Relaxed structures from a DFT study of the 180° domain wall on (10-10) in wurtzite Zn0.583Mg0.417O

They can include metastable forms and reference structures, such as a clean host or a free molecule. Learned potentials proposed many of the starting structures, and made any amorphous part.

The alloy with the wall at one place (Mg45O108Zn63), relaxed in r2SCAN+rVV10:
216
Lattice="10.2921 0 0 0 9.7276 0 -0.0088 1.6262 25.3898" pbc="T T T"
O 2.899 2.339 0.99
Zn 4.929 2.33 0.995
O 8.044 2.342 0.982
Zn 10.077 2.341 0.997
O 2.891 5.581 0.979
Zn 4.92 5.594 0.984
O 8.052 5.59 0.962
Zn 10.081 5.567 1.012
O 2.864 8.828 0.97
Zn 4.9 8.823 0.996
O 8.089 8.817 1
Mg 10.085 8.818 0.976
O 0.349 0.708 1.916
Mg 2.315 0.721 1.891
O 5.503 0.709 1.912
Mg 7.471 0.711 1.874
O 0.379 3.954 1.921
Mg 2.347 3.967 1.9
O 5.486 3.967 1.913
Zn 7.479 3.979 1.884
O 0.337 7.201 1.92
Zn 2.324 7.194 1.901
O 5.519 7.208 1.903
Mg 7.486 7.197 1.892
O 2.916 0.743 3.762
Mg 4.885 0.722 3.77
O 8.053 0.745 3.76
Mg 10.023 0.729 3.779
O 2.903 3.96 3.781
Zn 4.878 3.953 3.795
O 8.057 3.973 3.775
Zn 10.032 3.966 3.792
O 2.917 7.212 3.782
Zn 4.893 7.22 3.776
O 8.062 7.209 3.77
Zn 10.04 7.195 3.807
O 0.341 2.334 4.726
Mg 2.313 2.346 4.719
O 5.482 2.328 4.727
Mg 7.454 2.36 4.706
O 0.376 5.581 4.723
Mg 2.347 5.584 4.712
O 5.476 5.589 4.719
Zn 7.461 5.598 4.709
O 0.336 8.84 4.714
Zn 2.322 8.848 4.707
O 5.488 8.842 4.706
Zn 7.472 8.835 4.699
O 2.913 2.347 6.587
Mg 4.886 2.348 6.6
O 8.068 2.344 6.569
Mg 10.038 2.368 6.593
O 2.913 5.602 6.585
Zn 4.892 5.585 6.608
O 8.066 5.59 6.583
Zn 10.046 5.604 6.591
O 2.944 8.835 6.579
Mg 4.915 8.84 6.575
O 8.04 8.833 6.59
Zn 10.025 8.809 6.588
O 0.314 0.731 7.519
Zn 2.3 0.713 7.521
O 5.507 0.729 7.512
Mg 7.475 0.741 7.52
O 0.342 3.974 7.53
Zn 2.327 3.979 7.532
O 5.494 3.962 7.526
Zn 7.473 3.963 7.518
O 0.368 7.215 7.535
Mg 2.334 7.227 7.512
O 5.472 7.221 7.528
Zn 7.454 7.197 7.531
O 2.93 0.717 9.389
Mg 4.899 0.701 9.373
O 8.035 0.719 9.394
Zn 10.021 0.739 9.404
O 2.911 3.973 9.407
Zn 4.889 3.976 9.396
O 8.063 3.963 9.397
Zn 10.047 3.971 9.411
O 2.893 7.214 9.389
Zn 4.878 7.23 9.407
O 8.077 7.21 9.397
Mg 10.039 7.195 9.392
O 0.357 2.345 10.342
Mg 2.326 2.336 10.305
O 5.461 2.332 10.319
Zn 7.443 2.346 10.332
O 0.373 5.596 10.331
Mg 2.342 5.598 10.339
O 5.473 5.597 10.34
Zn 7.454 5.589 10.319
O 0.309 8.825 10.334
Zn 2.297 8.836 10.335
O 5.51 8.838 10.335
Mg 7.476 8.823 10.333
O 2.873 2.341 12.19
Zn 4.86 2.339 12.192
O 8.067 2.334 12.199
Mg 10.031 2.341 12.205
O 2.908 5.58 12.21
Zn 4.886 5.594 12.227
O 8.061 5.577 12.194
Zn 10.042 5.563 12.198
O 2.927 8.828 12.203
Mg 4.895 8.804 12.191
O 8.031 8.811 12.211
Zn 10.016 8.842 12.223
O 0.361 3.951 13.134
Mg 2.33 3.963 13.148
O 5.464 3.952 13.145
Zn 7.439 3.954 13.103
O 0.317 7.204 13.147
Zn 2.305 7.208 13.13
O 5.522 7.209 13.138
Mg 2.325 10.443 13.137
O 5.445 10.439 13.137
O 0.358 10.456 13.133
Zn 7.427 10.451 13.123
Mg 7.489 7.181 13.155
O 2.945 3.96 15.005
Mg 4.909 3.954 15.029
O 8.046 3.982 14.992
Zn 10.033 3.98 15.004
O 2.901 7.215 15.011
Zn 4.887 7.215 15.007
O 8.064 7.201 15.026
Zn 10.041 7.193 15.046
O 2.935 10.445 15.004
O 8.042 10.433 15.002
Zn 10.025 10.447 14.999
Mg 4.903 10.459 15.028
O 0.3 2.345 15.921
Zn 2.342 2.342 15.905
O 5.488 2.343 15.942
Zn 7.518 2.347 15.919
O 0.377 5.577 15.941
Mg 2.376 5.577 15.929
O 5.417 5.583 15.948
Zn 7.467 5.59 15.936
Mg 2.334 8.839 15.924
O 5.478 8.836 15.931
Mg 7.488 8.817 15.948
O 0.331 8.834 15.952
Mg 0.356 2.344 17.877
O 2.355 2.344 17.883
Zn 5.558 2.343 17.903
O 7.611 2.331 17.885
Zn 0.414 5.591 17.912
O 2.463 5.585 17.887
Mg 5.5 5.578 17.901
O 7.5 5.597 17.899
Zn 0.411 8.829 17.932
O 2.452 8.829 17.882
Mg 5.505 8.824 17.888
O 7.513 8.82 17.901
Zn 2.986 3.941 18.818
O 4.964 3.949 18.829
Zn 8.132 3.987 18.787
O 10.118 3.972 18.815
Zn 3.011 7.208 18.83
O 4.991 7.207 18.835
Mg 8.128 7.207 18.797
O 10.099 7.204 18.829
Mg 8.124 10.419 18.817
Zn 2.996 10.474 18.797
O 4.978 10.452 18.824
O 10.092 10.45 18.819
Mg 0.396 3.969 20.692
O 2.364 3.965 20.688
Zn 5.577 3.977 20.703
O 7.56 3.965 20.687
Mg 0.417 7.221 20.703
O 2.384 7.211 20.697
Mg 5.561 7.209 20.705
O 7.538 7.217 20.679
Zn 0.423 10.473 20.699
O 2.409 10.468 20.686
Mg 5.541 10.458 20.701
O 7.508 10.464 20.681
Mg 8.122 2.334 21.618
Zn 3.015 2.37 21.626
O 4.988 2.351 21.642
O 10.086 2.36 21.623
Zn 3.004 5.574 21.61
O 4.977 5.593 21.636
Zn 8.142 5.599 21.624
O 10.121 5.596 21.618
Zn 3.013 8.837 21.609
O 4.986 8.833 21.632
O 10.107 8.84 21.615
Zn 8.124 8.853 21.623
Mg 0.396 2.34 23.488
Zn 5.564 2.348 23.539
O 7.551 2.342 23.497
O 2.359 2.353 23.483
Zn 0.424 5.577 23.5
O 2.407 5.589 23.494
Mg 5.547 5.576 23.516
O 7.512 5.602 23.495
Zn 0.418 8.849 23.493
O 2.401 8.829 23.482
Mg 5.548 8.836 23.514
O 7.515 8.82 23.505
Zn 2.947 3.956 24.418
O 4.98 3.967 24.43
Zn 8.098 3.985 24.407
O 10.13 3.96 24.419
Mg 2.952 7.216 24.419
O 4.956 7.208 24.404
Mg 8.151 7.205 24.4
O 10.148 7.211 24.419
O 4.972 10.449 24.427
Zn 8.105 10.438 24.422
Zn 2.945 10.462 24.391
O 10.142 10.458 24.418
